Relaxed structures: Fm-3m VN(100) on Pnma NiSi(111)

9 cells of VN(100) on 2 of NiSi(111), with [01-3] along [01-1]; the film is strained by +3.8% and −3.3% in the plane and +0.1% along its normal. The learned potential PET-MAD placed the film on the substrate, for up to three pairs of terminations. DFT then relaxed up to 6 Å on each side of the interface, with the rest of the substrate held and the rest of the film rigid, and the same atoms of each slab alone.

The interface (54 N, 40 Ni, 40 Si and 54 V atoms), relaxed in r2SCAN+rVV10:
188
Lattice="-1.8169 6.2264 0 -10.3782 -6.2264 0 0 0 38.4" pbc="T T F"
Si -7.297 -3.519 7.487
Si -3.016 2.707 7.487
Si -9.075 -0.509 7.655
Si -2.977 -0.509 7.655
Si -11.414 0.235 7.667
Si -5.316 0.235 7.667
Ni -7.481 1.145 7.679
Ni -1.384 1.145 7.679
Ni -6.854 -1.359 7.928
Ni -2.573 4.868 7.928
Si -11.106 -2.794 8.058
Si -5.008 -2.794 8.058
Ni -8.95 -2.517 8.795
Ni -4.67 3.71 8.795
Ni -9.808 1.225 9.115
Ni -3.71 1.226 9.115
Si -7.549 1.576 9.859
Si -1.451 1.576 9.859
Ni -11.955 0.023 10.027
Ni -5.857 0.023 10.027
Si -7.253 -1.756 10.174
Si -9.698 -0.771 10.21
Si -3.6 -0.771 10.21
Si -2.973 4.47 10.174
Ni -11.099 -2.508 10.425
Ni -5.002 -2.508 10.425
Si -9.395 -4.035 10.572
Si -5.114 2.192 10.572
Ni -7.161 -3.737 11.345
Ni -2.88 2.489 11.345
Ni -8.01 0.007 11.58
Ni -1.912 0.007 11.58
Si -10.043 -5.916 12.307
Si -5.763 0.31 12.307
Ni -10.151 -1.217 12.518
Ni -4.054 -1.217 12.518
Si -5.462 -2.981 12.661
Si -7.903 -1.977 12.721
Si -1.182 3.246 12.661
Si -3.622 4.249 12.721
Ni -9.312 -3.74 12.864
Ni -5.031 2.486 12.864
Si -9.42 0.959 13.075
Si -3.322 0.959 13.075
Ni -7.16 1.265 13.801
Ni -1.062 1.255 13.806
Ni -6.195 -1.217 14.041
Ni -1.909 4.997 14.083
Si -10.06 -0.935 14.827
Si -3.936 -0.892 14.777
Ni -8.358 -2.454 15.03
Ni -4.049 3.794 15.013
Si -9.737 -4.27 15.207
Si -6.121 -3.201 15.202
Si -5.484 2.079 15.16
Si -1.813 2.994 15.215
Ni -9.306 1.247 15.35
Ni -3.215 1.232 15.349
Si -7.604 -0.275 15.518
Si -1.469 -0.259 15.597
Ni -5.359 0.108 16.236
Ni -11.414 -0.038 16.434
Ni -4.439 -2.385 16.469
Ni -10.49 -2.5 16.569
Si -8.275 -1.98 17.343
Si -3.978 3.964 17.316
Ni -2.179 2.424 17.449
Ni -6.458 -3.492 17.501
Si -3.632 0.669 17.645
Si -9.699 0.974 17.641
Ni -7.543 0.245 17.688
Si -10.377 -4.487 17.785
Ni -1.458 -0.058 17.848
Si -6.028 1.946 17.788
Si -5.942 -1.32 17.994
Si -1.666 4.526 18.071
Ni -3.768 -1.395 18.641
Ni -9.943 -1.03 18.596
Ni -8.653 -3.572 18.881
Ni -4.117 2.425 19.014
N -10.399 -0.31 20.42
N -1.095 0.282 20.437
N -4.526 -1.771 20.477
N -7.55 -1.085 20.623
V -5.728 -0.298 20.642
N -4.054 1.033 20.584
N -3.534 3.708 20.604
N -8.143 -3.761 20.692
N -11.002 -3.124 20.742
V -2.71 -0.65 20.732
N -7.068 1.694 20.66
V -1.673 4.89 20.657
V -9.855 -4.931 20.752
V -6.363 -2.749 20.775
V -9.319 -2.043 20.84
V -8.638 0.569 20.755
V -2.188 1.946 20.767
V -5.572 2.783 20.799
V -4.682 -1.74 22.596
V -7.576 -0.852 22.614
V -10.535 -0.406 22.57
V -1.229 0.393 22.56
V -4.094 0.886 22.57
V -3.591 3.876 22.555
N -9.861 -4.835 22.701
V -8.146 -3.794 22.746
N -6.43 -2.73 22.705
N -2.923 -0.724 22.715
N -5.839 0.01 22.668
N -8.838 0.713 22.727
V -7.107 1.749 22.741
N -2.409 2.091 22.691
N -5.286 2.737 22.708
N -1.895 4.866 22.691
V -11.076 -3.002 22.762
N -9.271 -2.058 22.763
N -4.592 -1.796 24.681
N -7.49 -1.071 24.711
N -10.458 -0.408 24.683
N -1.183 0.317 24.69
N -4.084 0.959 24.701
N -3.51 3.736 24.698
V -9.776 -4.996 24.848
N -8.105 -3.857 24.753
N -11.021 -3.144 24.768
V -6.328 -2.806 24.762
V -9.204 -2.097 24.794
V -5.705 -0.138 24.848
N -7.014 1.69 24.759
V -2.377 1.961 24.805
V -5.183 2.683 24.823
V -1.8 4.79 24.787
V -2.802 -0.826 24.855
V -8.689 0.519 24.854
N -9.978 -4.723 26.76
V -8.248 -3.686 26.76
V -11.16 -2.994 26.76
N -6.518 -2.648 26.76
N -9.43 -1.956 26.76
V -4.788 -1.61 26.76
V -7.7 -0.918 26.76
N -3.059 -0.572 26.76
V -10.612 -0.226 26.76
N -5.971 0.119 26.76
V -1.329 0.465 26.76
N -8.883 0.811 26.76
V -4.241 1.157 26.76
V -7.153 1.849 26.76
N -2.511 2.195 26.76
N -5.423 2.887 26.76
V -3.693 3.924 26.76
N -1.964 4.962 26.76
N -8.246 -3.69 28.791
N -11.158 -2.998 28.791
N -4.787 -1.614 28.791
N -7.699 -0.922 28.791
N -10.61 -0.23 28.791
N -1.327 0.461 28.791
N -4.239 1.153 28.791
N -7.151 1.845 28.791
N -3.692 3.92 28.791
V -9.977 -4.729 28.898
V -6.518 -2.653 28.898
V -9.43 -1.961 28.898
V -3.058 -0.578 28.898
V -5.97 0.114 28.898
V -8.882 0.806 28.898
V -2.511 2.19 28.898
V -5.423 2.881 28.898
V -1.963 4.957 28.898
V -8.249 -3.685 30.7
V -11.161 -2.993 30.7
V -4.79 -1.61 30.7
V -7.701 -0.918 30.7
V -10.613 -0.226 30.7
V -1.33 0.466 30.7
V -4.242 1.157 30.7
V -7.154 1.849 30.7
V -3.695 3.925 30.7
N -9.976 -4.721 30.941
N -6.516 -2.646 30.941
N -9.428 -1.954 30.941
N -3.057 -0.57 30.941
N -5.969 0.122 30.941
N -8.881 0.814 30.941
N -2.51 2.197 30.941
N -5.421 2.889 30.941
N -1.962 4.964 30.941

The strained slab of Fm-3m VN(100) alone (54 N and 54 V atoms), relaxed in r2SCAN+rVV10:
108
Lattice="-1.8169 6.2264 0 -10.3782 -6.2264 0 0 0 24" pbc="T T F"
N -5.109 -1.477 6.728
N -7.984 -0.796 6.726
N -4.008 4.054 6.745
N -10.892 -0.094 6.789
N -1.016 3.359 6.803
N -8.467 -3.559 6.88
N -1.595 0.595 6.897
N -4.482 1.265 6.937
N -7.361 1.961 6.905
V -10.098 -4.677 7.065
V -6.856 -2.422 7.071
V -9.769 -1.678 7.052
V -3.393 -0.471 7.085
V -6.219 0.176 7.073
V -9.056 0.879 7.079
V -2.801 2.43 7.077
V -5.775 3.161 7.074
V -2.289 5.021 7.053
V -7.863 -0.813 8.838
V -1.144 3.409 8.847
V -3.814 3.949 8.841
N -9.692 -1.786 8.923
V -4.997 -1.509 8.859
V -10.868 0.072 8.892
V -1.446 0.504 8.88
N -10.284 -4.514 9.006
V -8.49 -3.699 8.963
N -6.748 -2.564 8.974
N -3.231 -0.493 8.97
N -6.144 0.199 8.993
N -9.057 0.898 8.978
V -4.427 1.233 9.026
V -7.301 1.875 9.001
N -2.714 2.235 9.007
N -5.622 3.015 8.98
N -2.147 5.107 8.999
N -8.009 -0.776 10.943
N -8.508 -3.542 11.002
N -5.091 -1.442 10.958
V -3.347 -0.457 11.048
N -10.924 -0.02 10.974
N -1.6 0.62 10.995
N -4.489 1.294 11.04
N -7.393 2.012 11.018
N -1.048 3.45 10.97
N -3.945 4.047 10.962
V -10.351 -4.453 11.147
V -6.868 -2.387 11.141
V -9.791 -1.669 11.126
V -6.32 0.253 11.096
V -9.164 0.944 11.056
V -2.753 2.402 11.111
V -5.741 3.185 11.124
V -2.3 5.164 11.129
N -10.087 -4.712 13.04
V -8.358 -3.675 13.04
V -11.27 -2.983 13.04
N -6.628 -2.637 13.04
N -9.54 -1.945 13.04
V -4.898 -1.599 13.04
V -7.81 -0.907 13.04
N -3.168 -0.561 13.04
V -10.722 -0.216 13.04
N -6.08 0.13 13.04
V -1.439 0.476 13.04
N -8.992 0.822 13.04
V -4.351 1.168 13.04
V -7.263 1.86 13.04
N -2.621 2.206 13.04
N -5.533 2.898 13.04
V -3.803 3.935 13.04
N -2.074 4.973 13.04
N -8.356 -3.679 15.071
N -11.268 -2.987 15.071
N -4.896 -1.603 15.071
N -7.808 -0.911 15.071
N -10.72 -0.22 15.071
N -1.437 0.472 15.071
N -4.349 1.164 15.071
N -7.261 1.856 15.071
N -3.801 3.931 15.071
V -10.087 -4.718 15.178
V -6.628 -2.642 15.178
V -9.539 -1.951 15.178
V -3.168 -0.567 15.178
V -6.08 0.125 15.178
V -8.992 0.817 15.178
V -2.621 2.2 15.178
V -5.533 2.892 15.178
V -2.073 4.968 15.178
V -8.359 -3.674 16.98
V -11.271 -2.982 16.98
V -4.899 -1.599 16.98
V -7.811 -0.907 16.98
V -10.723 -0.215 16.98
V -1.44 0.477 16.98
V -4.352 1.168 16.98
V -7.264 1.86 16.98
V -3.804 3.936 16.98
N -10.086 -4.71 17.221
N -6.626 -2.635 17.221
N -9.538 -1.943 17.221
N -3.167 -0.559 17.221
N -6.079 0.133 17.221
N -8.991 0.824 17.221
N -2.619 2.208 17.221
N -5.531 2.9 17.221
N -2.072 4.975 17.221

The interface (54 N, 40 Ni, 40 Si and 54 V atoms), relaxed in r2SCAN+rVV10:
188
Lattice="-1.8169 6.2264 0 -10.3782 -6.2264 0 0 0 38.4" pbc="T T F"
Ni -9.456 0.942 7.402
Ni -3.358 0.942 7.402
Si -7.289 1.406 7.691
Si -1.191 1.406 7.691
Si -9.49 -1.181 7.878
Si -3.392 -1.181 7.878
Si -7.159 -1.802 8.02
Ni -11.68 -0.158 8.011
Ni -5.582 -0.158 8.011
Si -2.879 4.424 8.02
Si -9.272 -4.088 8.348
Ni -11.074 -2.674 8.273
Ni -4.977 -2.674 8.273
Si -4.991 2.139 8.348
Ni -7.065 -3.776 9.209
Ni -2.784 2.45 9.209
Ni -7.956 -0.041 9.419
Ni -1.859 -0.041 9.419
Si -10.022 -5.918 10.17
Si -5.741 0.308 10.17
Ni -10.119 -1.226 10.316
Ni -4.021 -1.226 10.316
Si -5.419 -2.979 10.528
Si -7.876 -2.02 10.532
Si -1.138 3.247 10.528
Si -3.595 4.207 10.532
Ni -9.286 -3.768 10.7
Ni -5.005 2.459 10.7
Si -9.393 0.918 10.89
Si -3.295 0.918 10.89
Ni -7.161 1.245 11.644
Ni -1.063 1.245 11.644
Ni -6.186 -1.236 11.907
Ni -1.905 4.991 11.907
Si -10.043 -0.939 12.614
Si -3.946 -0.939 12.614
Ni -8.334 -2.466 12.825
Ni -4.054 3.76 12.825
Si -9.743 -4.23 12.969
Si -6.086 -3.226 13.028
Si -5.462 1.997 12.969
Si -1.805 3 13.028
Ni -9.312 1.237 13.171
Ni -3.214 1.237 13.171
Si -7.603 -0.291 13.382
Si -1.505 -0.291 13.382
Ni -11.44 0.012 14.105
Ni -5.342 0.017 14.117
Ni -10.474 -2.47 14.359
Ni -4.375 -2.467 14.353
Si -8.222 -2.185 15.118
Si -3.963 4.075 15.12
Ni -6.519 -3.724 15.342
Ni -2.248 2.545 15.306
Si -10.372 -4.461 15.496
Si -9.732 0.726 15.473
Si -3.658 0.804 15.488
Si -6.084 1.772 15.522
Ni -1.411 0.012 15.645
Ni -7.483 -0.014 15.697
Si -5.796 -1.557 15.822
Si -1.51 4.704 15.849
Ni -9.627 -1.264 16.64
Ni -3.566 -1.175 16.628
Ni -8.665 -3.729 16.853
Ni -4.394 2.578 16.88
Si -6.491 -3.403 17.708
Ni -0.397 1.316 17.719
Si -2.208 2.835 17.659
Ni -6.495 1.393 17.787
Ni -5.881 -1.1 17.982
Si -1.957 -0.189 17.992
Si -10.4 0.51 18.008
Ni -1.557 5.073 18.049
Si -8.051 -0.192 18.071
Si -4.316 0.601 18.067
Si -10.24 -2.802 18.281
Si -5.978 3.548 18.312
Ni -8.077 -2.296 18.927
Ni -3.744 4.015 18.953
N -1.871 -0.967 20.505
N -8.723 -5.018 20.616
N -4.768 -0.286 20.621
N -1.316 1.835 20.644
N -11.09 -1.596 20.715
V -0.17 0.319 20.699
N -7.721 0.45 20.692
V -3.103 0.675 20.726
N -4.169 2.542 20.652
V -9.85 -3.362 20.766
N -5.338 -3.055 20.781
N -8.142 -2.322 20.797
V -3.703 -2.091 20.779
V -6.518 -1.076 20.827
V -9.538 -0.484 20.844
V -5.95 1.437 20.818
V -2.193 3.469 20.846
V -6.916 -4.092 20.906
V -1.839 -0.774 22.543
V -8.79 -5.225 22.637
V -4.607 -0.374 22.642
V -4.259 2.599 22.6
N -0.089 0.049 22.703
V -7.572 0.393 22.731
N -3.028 0.847 22.747
V -1.252 1.809 22.713
N -7.004 -4.072 22.809
N -9.866 -3.419 22.766
V -8.186 -2.283 22.85
N -3.482 -1.972 22.787
V -11.026 -1.731 22.751
N -6.389 -1.333 22.789
N -9.352 -0.601 22.808
N -5.833 1.409 22.794
V -6.986 3.116 22.808
N -2.47 3.56 22.763
N -1.833 -0.866 24.724
N -8.847 -5.029 24.757
V -9.938 -3.286 24.821
N -5.237 -3.05 24.843
N -8.178 -2.257 24.839
N -11.104 -1.609 24.799
N -4.665 -0.315 24.79
N -7.71 0.452 24.796
N -1.298 1.855 24.792
N -4.185 2.493 24.784
V -7.129 -4.034 24.878
V -6.447 -1.138 24.891
V -9.509 -0.38 24.946
V -0.183 0.139 24.909
V -3.131 0.889 24.907
V -5.958 1.35 24.867
V -2.524 3.691 24.904
V -5.175 4.174 24.893
N -10.371 -6.208 26.843
V -8.642 -5.171 26.843
N -6.912 -4.133 26.843
N -9.824 -3.441 26.843
V -5.182 -3.095 26.843
V -8.094 -2.404 26.843
N -3.452 -2.058 26.843
V -11.006 -1.712 26.843
N -6.364 -1.366 26.843
V -1.723 -1.02 26.843
N -9.276 -0.674 26.843
V -4.635 -0.328 26.843
V -7.547 0.364 26.843
N -2.905 0.71 26.843
N -5.817 1.402 26.843
V -1.175 1.747 26.843
V -4.087 2.439 26.843
N -2.357 3.477 26.843
N -8.64 -5.175 28.873
N -5.18 -3.099 28.873
N -8.092 -2.408 28.873
N -11.004 -1.716 28.873
N -1.721 -1.024 28.873
N -4.633 -0.332 28.873
N -7.545 0.36 28.873
N -1.173 1.743 28.873
N -4.085 2.435 28.873
V -10.371 -6.214 28.981
V -6.912 -4.138 28.981
V -9.823 -3.447 28.981
V -3.452 -2.063 28.981
V -6.364 -1.371 28.981
V -9.276 -0.679 28.981
V -2.905 0.704 28.981
V -5.817 1.396 28.981
V -2.357 3.471 28.981
V -8.643 -5.17 30.783
V -5.183 -3.095 30.783
V -8.095 -2.403 30.783
V -11.007 -1.711 30.783
V -1.724 -1.02 30.783
V -4.636 -0.328 30.783
V -7.548 0.364 30.783
V -1.177 1.748 30.783
V -4.088 2.439 30.783
N -10.37 -6.206 31.024
N -6.91 -4.131 31.024
N -9.822 -3.439 31.024
N -3.451 -2.055 31.024
N -6.363 -1.364 31.024
N -9.275 -0.672 31.024
N -2.903 0.712 31.024
N -5.815 1.404 31.024
N -2.356 3.479 31.024

The interface (54 N, 40 Ni, 40 Si and 54 V atoms), relaxed in r2SCAN+rVV10:
188
Lattice="-1.8169 6.2264 0 -10.3782 -6.2264 0 0 0 38.4" pbc="T T F"
Ni -8.777 -2.72 7.322
Ni -4.497 3.507 7.322
Ni -9.526 1.095 7.718
Ni -3.429 1.095 7.718
Si -7.372 1.474 8.082
Si -1.274 1.474 8.082
Si -7.139 -1.815 8.436
Si -9.616 -0.974 8.382
Si -3.518 -0.974 8.382
Ni -11.773 -0.115 8.45
Ni -5.676 -0.114 8.45
Si -2.858 4.412 8.436
Ni -11.08 -2.628 8.738
Ni -4.982 -2.628 8.738
Si -9.352 -4.158 8.874
Si -5.072 2.069 8.874
Ni -7.066 -3.778 9.674
Ni -2.785 2.448 9.674
Ni -7.985 -0.042 9.803
Ni -1.888 -0.042 9.803
Si -10.041 -5.943 10.639
Si -5.761 0.284 10.639
Ni -10.118 -1.222 10.778
Ni -4.02 -1.222 10.778
Si -5.418 -2.979 10.975
Si -7.874 -2.006 10.968
Si -1.138 3.248 10.975
Si -3.593 4.221 10.968
Ni -9.283 -3.766 11.148
Ni -5.003 2.46 11.148
Si -9.387 0.916 11.338
Si -3.289 0.916 11.338
Ni -7.167 1.246 12.093
Ni -1.069 1.246 12.093
Ni -6.188 -1.239 12.362
Ni -1.907 4.987 12.362
Si -10.043 -0.939 13.067
Si -3.946 -0.939 13.067
Ni -8.334 -2.466 13.278
Ni -4.054 3.76 13.278
Si -9.743 -4.23 13.421
Si -5.462 1.997 13.421
Si -6.086 -3.226 13.481
Si -1.805 3 13.481
Ni -9.312 1.237 13.624
Ni -3.214 1.237 13.624
Si -7.612 -0.303 13.825
Si -1.524 -0.312 13.806
Ni -11.453 -0.005 14.549
Ni -5.361 0.019 14.577
Ni -10.468 -2.463 14.825
Ni -4.389 -2.448 14.86
Si -8.22 -2.147 15.586
Si -3.945 4.024 15.572
Ni -6.521 -3.671 15.784
Ni -2.246 2.495 15.776
Si -10.37 -4.476 15.899
Si -9.758 0.748 15.932
Si -3.661 0.739 15.934
Ni -1.419 -0.004 16.028
Si -6.071 1.794 15.985
Ni -7.504 0.049 16.067
Si -1.518 4.685 16.304
Si -5.79 -1.487 16.457
Ni -9.591 -1.23 17.135
Ni -3.479 -1.216 17.121
Ni -8.704 -3.706 17.282
Ni -4.347 2.486 17.419
Si -6.603 -3.342 18.101
Ni -0.463 1.282 18.075
Si -2.171 2.785 18.116
Ni -6.586 1.514 18.217
Si -1.663 -0.581 18.309
Si -7.908 -0.289 18.322
Si -10.391 0.545 18.448
Si -4.401 0.472 18.412
Ni -11.758 -1.306 18.492
Ni -5.838 -1.273 18.84
Si -10.128 -2.943 18.903
Si -5.594 3.659 18.895
N -9.67 -3.437 20.614
N -5.071 3.994 20.585
N -6.168 -1.428 20.829
N -2.73 0.584 20.847
N -8.603 1.992 20.752
N -9.163 -0.777 20.934
V -4.579 -0.175 20.923
N -11.999 -0.009 20.916
V -7.418 0.26 20.95
V -10.174 0.997 20.944
N -5.652 1.359 20.869
V -1.007 1.478 20.933
V -3.751 2.361 20.938
V -6.909 2.797 20.917
N -2.147 3.381 20.89
V -3.283 5.092 20.889
V -7.839 -2.485 21.005
V -11.019 -1.638 21.042
V -9.605 -3.536 22.725
V -5.038 4.033 22.7
V -6.874 -4.043 22.795
V -2.887 0.748 22.811
N -8.001 -2.36 22.945
V -6.254 -1.279 22.913
V -9.266 -0.562 22.875
N -4.444 -0.445 22.931
V -12.148 -0.092 22.95
N -7.513 0.361 22.943
V -5.738 1.222 22.898
N -1.046 1.7 22.895
N -3.971 2.389 22.908
N -6.848 3.071 22.881
V -2.267 3.56 22.934
N -3.489 5.202 22.904
N -10.831 -1.806 22.996
N -10.385 1.039 22.967
N -9.629 -3.581 24.892
N -6.209 -1.422 24.949
N -2.704 0.63 24.922
N -5.595 1.289 24.936
N -8.556 2.06 24.907
N -5.102 4.021 24.876
V -7.966 -2.512 25.02
N -9.124 -0.752 24.974
N -12.021 -0.066 24.973
V -7.328 0.32 24.968
V -0.927 1.659 25.02
V -6.776 2.952 25.034
N -2.225 3.428 24.958
V -3.431 5.122 24.987
V -10.765 -1.946 25.056
V -4.334 -0.515 25.067
V -10.157 0.955 25.071
V -3.838 2.241 25.09
V -10.358 -6.138 26.98
N -8.628 -5.1 26.98
V -6.898 -4.062 26.98
V -9.81 -3.371 26.98
N -5.168 -3.025 26.98
N -8.08 -2.333 26.98
V -3.439 -1.987 26.98
N -10.992 -1.641 26.98
V -6.351 -1.295 26.98
N -1.709 -0.949 26.98
V -9.263 -0.603 26.98
N -4.621 -0.258 26.98
N -7.533 0.434 26.98
V -2.891 0.78 26.98
V -5.803 1.472 26.98
N -1.161 1.818 26.98
N -4.073 2.51 26.98
V -2.344 3.548 26.98
N -10.356 -6.142 29.011
N -6.896 -4.067 29.011
N -9.808 -3.375 29.011
N -3.437 -1.991 29.011
N -6.349 -1.299 29.011
N -9.261 -0.608 29.011
N -2.889 0.776 29.011
N -5.801 1.468 29.011
N -2.342 3.543 29.011
V -8.627 -5.106 29.118
V -5.168 -3.03 29.118
V -8.08 -2.338 29.118
V -10.992 -1.647 29.118
V -1.709 -0.955 29.118
V -4.62 -0.263 29.118
V -7.532 0.429 29.118
V -1.161 1.813 29.118
V -4.073 2.504 29.118
V -10.359 -6.138 30.92
V -6.899 -4.062 30.92
V -9.811 -3.37 30.92
V -3.44 -1.987 30.92
V -6.352 -1.295 30.92
V -9.264 -0.603 30.92
V -2.892 0.78 30.92
V -5.804 1.472 30.92
V -2.345 3.548 30.92
N -8.626 -5.098 31.161
N -5.167 -3.023 31.161
N -8.079 -2.331 31.161
N -10.991 -1.639 31.161
N -1.707 -0.947 31.161
N -4.619 -0.255 31.161
N -7.531 0.437 31.161
N -1.16 1.82 31.161
N -4.072 2.512 31.161
